Relaxed structures: P-43m Cu3TaS4(110) on Pnma NdGaO3(100)

1 cell of Cu3TaS4(110) on 1 of NdGaO3(100), with [001] along [001]; the film is strained by +0.1% and −0.5% in the plane and +0.1% along its normal. The learned potential PET-MAD placed the film on the substrate, for up to three pairs of terminations. DFT then relaxed up to 6 Å on each side of the interface, with the rest of the substrate held and the rest of the film rigid, and the same atoms of each slab alone.

The interface (15 Cu, 14 Ga, 14 Nd, 42 O, 20 S and 5 Ta atoms), relaxed in r2SCAN+rVV10:
110
Lattice="5.4229 0 0 0 7.7085 0 0 0 51.84" pbc="T T F"
O 1.984 3.812 6.745
O 3.697 0.007 6.826
O 0.142 1.932 7.726
Ga 0.359 3.797 7.742
O 5.233 5.607 7.698
Ga 5.248 0.01 7.845
Nd 2.819 5.686 7.787
Nd 2.759 1.866 7.89
O 1.468 7.464 8.805
O 4.043 3.631 9.241
O 1.304 4.028 9.339
O 4.267 0.162 9.502
Nd 0.033 5.751 10.4
O 2.339 1.871 10.497
Ga 2.711 0.015 10.642
Ga 2.691 3.796 10.623
O 2.999 5.784 10.599
Nd 5.378 1.989 10.706
O 1.136 7.416 11.759
O 1.176 4.145 11.88
O 3.857 0.33 12.217
O 3.857 3.524 12.217
Nd 2.655 5.781 13.133
O 0.434 1.927 13.283
Ga 0 0 13.377
Ga 0 3.854 13.377
O 4.989 5.781 13.472
Nd 2.768 1.927 13.621
O 1.566 4.184 14.537
O 1.566 7.379 14.537
O 4.277 0.33 14.968
O 4.277 3.524 14.968
Nd 0.056 5.781 15.885
O 2.278 1.927 16.034
Ga 2.712 0 16.128
Ga 2.712 3.854 16.128
O 3.145 5.781 16.223
Nd 5.367 1.927 16.372
O 1.146 4.184 17.288
O 1.146 7.379 17.288
O 3.857 0.33 17.72
O 3.857 3.524 17.72
Nd 2.655 5.781 18.636
O 0.434 1.927 18.785
Ga 0 0 18.88
Ga 0 3.854 18.88
O 4.989 5.781 18.974
Nd 2.768 1.927 19.123
O 1.566 4.184 20.039
O 1.566 7.379 20.039
O 4.286 0.316 20.528
O 4.28 3.552 20.452
Nd 0.056 5.774 21.416
O 2.286 1.929 21.481
Ga 2.7 0.019 21.624
Ga 2.718 3.852 21.635
O 3.124 5.813 21.783
Nd 5.377 1.955 21.862
O 1.124 7.475 22.683
O 1.208 4.175 22.855
O 3.842 3.426 23.135
O 3.765 0.357 23.491
O 5.008 5.834 24.109
Nd 2.706 5.812 24.211
Ga 0.097 7.702 24.248
O 0.401 1.97 24.286
Ga 5.311 3.91 24.283
Nd 2.684 1.933 24.865
O 1.508 7.495 25.486
O 3.929 3.842 25.639
S 1.236 4.267 26.312
Cu 0.385 6.433 26.692
Ta 4.603 3.991 27.5
S 3.797 6.18 27.632
S 3.563 1.801 27.749
Cu 1.854 3.055 28.18
Cu 4.84 1.99 29.614
S 0.512 3.939 29.637
Cu 4.862 5.914 29.602
S 0.827 0.097 29.721
Cu 2.173 0.088 31.596
Ta 4.891 0.084 31.596
S 3.556 1.962 31.593
S 3.549 5.919 31.598
S 0.792 0.085 33.487
Cu 4.883 2.012 33.525
Cu 4.886 5.863 33.522
S 0.794 3.937 33.562
S 3.549 2.065 35.455
Cu 2.173 3.942 35.454
Ta 4.891 3.938 35.453
S 3.556 5.816 35.45
S 0.792 3.939 37.345
S 0.794 0.083 37.419
Cu 4.886 2.009 37.379
Cu 4.883 5.867 37.382
Cu 2.173 0.088 39.311
Ta 4.891 0.084 39.31
S 3.556 1.962 39.307
S 3.549 5.919 39.312
S 0.789 0.083 41.196
Cu 4.932 5.815 41.195
Cu 4.806 1.995 41.269
S 0.762 3.887 41.31
Cu 2.182 4.009 43.131
S 3.562 5.883 43.052
S 3.52 2.111 43.186
Ta 4.893 3.931 43.227
Cu 5.111 6.058 44.622
S 0.893 4.271 45.053

The strained slab of P-43m Cu3TaS4(110) alone (15 Cu, 20 S and 5 Ta atoms), relaxed in r2SCAN+rVV10:
40
Lattice="5.4229 0 0 0 7.7085 0 0 0 33.6" pbc="T T F"
S 0.862 4.242 7.193
Cu 5.074 6.039 7.592
S 3.524 2.101 9.048
Ta 4.887 3.931 9.034
Cu 2.175 4.001 9.106
S 3.556 5.881 9.193
Cu 4.814 1.992 10.971
S 0.766 3.886 10.953
S 0.779 0.072 11.052
Cu 4.915 5.805 11.054
Cu 2.16 0.079 12.94
Ta 4.878 0.076 12.94
S 3.543 1.953 12.937
S 3.536 5.911 12.941
S 0.78 0.077 14.831
Cu 4.87 2.004 14.869
S 0.781 3.929 14.906
Cu 4.874 5.855 14.866
S 3.536 2.056 16.799
Cu 2.16 3.934 16.797
Ta 4.878 3.93 16.797
S 3.543 5.807 16.794
Cu 4.874 2.001 18.723
S 0.78 3.931 18.689
Cu 4.87 5.858 18.726
S 0.781 0.075 18.763
Cu 2.16 0.079 20.655
Ta 4.878 0.076 20.654
S 3.543 1.953 20.651
S 3.536 5.911 20.656
S 0.776 0.074 22.539
Cu 4.919 5.807 22.539
Cu 4.793 1.987 22.612
S 0.749 3.879 22.654
S 3.55 5.875 24.395
S 3.507 2.103 24.53
Cu 2.17 4 24.475
Ta 4.881 3.923 24.571
Cu 5.099 6.049 25.966
S 0.88 4.263 26.397

The interface (15 Cu, 14 Ga, 14 Nd, 42 O, 20 S and 5 Ta atoms), relaxed in r2SCAN+rVV10:
110
Lattice="5.4229 0 0 0 7.7085 0 0 0 53.76" pbc="T T F"
O 3.695 0.085 7.435
O 3.692 3.769 7.435
Nd 2.808 5.783 8.223
O 0.37 1.927 8.265
O 5.293 5.778 8.391
Ga 5.269 0.076 8.482
Nd 2.745 1.929 8.531
Ga 5.268 3.779 8.481
O 1.51 4.078 9.548
O 1.508 7.485 9.546
O 4.273 0.235 10.108
O 4.271 3.616 10.107
Nd 0.085 5.78 10.947
O 2.347 1.927 11.126
Ga 2.688 0.025 11.196
Ga 2.687 3.83 11.197
O 3.027 5.781 11.192
Nd 5.381 1.927 11.435
O 1.156 4.146 12.397
O 1.156 7.415 12.397
O 3.857 0.33 12.83
O 3.857 3.524 12.83
Nd 2.655 5.781 13.746
O 0.434 1.927 13.895
Ga 0 0 13.99
Ga 0 3.854 13.99
O 4.989 5.781 14.084
Nd 2.768 1.927 14.233
O 1.566 4.184 15.149
O 1.566 7.379 15.149
O 4.277 0.33 15.581
O 4.277 3.524 15.581
Nd 0.056 5.781 16.497
O 2.278 1.927 16.646
Ga 2.712 0 16.741
Ga 2.712 3.854 16.741
O 3.145 5.781 16.835
Nd 5.367 1.927 16.985
O 1.146 4.184 17.901
O 1.146 7.379 17.901
O 3.857 0.33 18.332
O 3.857 3.524 18.332
Nd 2.655 5.781 19.248
O 0.434 1.927 19.398
Ga 0 0 19.492
Ga 0 3.854 19.492
O 4.989 5.781 19.587
Nd 2.768 1.927 19.736
O 1.566 4.184 20.652
O 1.566 7.379 20.652
O 4.272 0.319 21.115
O 4.28 3.522 21.128
Nd 0.058 5.784 21.967
O 2.282 1.923 22.132
Ga 2.705 0.022 22.263
Ga 2.716 3.822 22.256
O 3.14 5.775 22.34
Nd 5.343 1.903 22.552
O 1.133 4.147 23.301
O 1.105 7.415 23.325
O 3.81 0.362 23.992
O 3.806 3.456 24.047
Nd 2.692 5.789 24.702
O 0.408 1.942 24.945
Ga 0.118 3.906 24.882
O 4.991 5.735 24.916
Ga 0.055 7.625 24.962
Nd 2.612 1.887 25.593
O 1.604 7.429 26.027
O 1.588 4.135 26.077
S 4.285 0.007 27.246
Cu 1.171 5.678 27.239
Ta 0.468 0.129 28.902
S 1.762 2.035 28.904
Cu 3.142 0.219 29.227
S 1.857 5.991 29.253
S 4.654 0.247 30.889
Cu 0.535 2.142 30.861
S 4.565 4.041 30.983
Cu 0.423 6.011 31.012
S 1.805 2.143 32.867
Ta 0.47 4.02 32.87
Cu 3.188 4.016 32.871
S 1.813 5.894 32.872
S 4.568 0.167 34.836
Cu 0.479 2.092 34.8
S 4.569 4.019 34.762
Cu 0.475 5.949 34.796
Ta 0.47 0.166 36.728
Cu 3.188 0.162 36.728
S 1.813 2.039 36.729
S 1.805 5.997 36.725
S 4.569 0.165 38.619
Cu 0.475 2.095 38.654
S 4.568 4.021 38.693
Cu 0.479 5.946 38.657
S 1.805 2.143 40.582
Ta 0.47 4.02 40.585
Cu 3.188 4.016 40.585
S 1.813 5.894 40.587
Cu 0.556 2.109 42.543
S 4.572 4.021 42.47
Cu 0.43 5.998 42.47
S 4.599 0.217 42.585
S 1.799 5.93 44.326
Cu 3.179 0.095 44.405
Ta 0.468 0.173 44.502
S 1.841 1.993 44.46
Cu 0.25 5.755 45.896
S 4.469 7.542 46.328
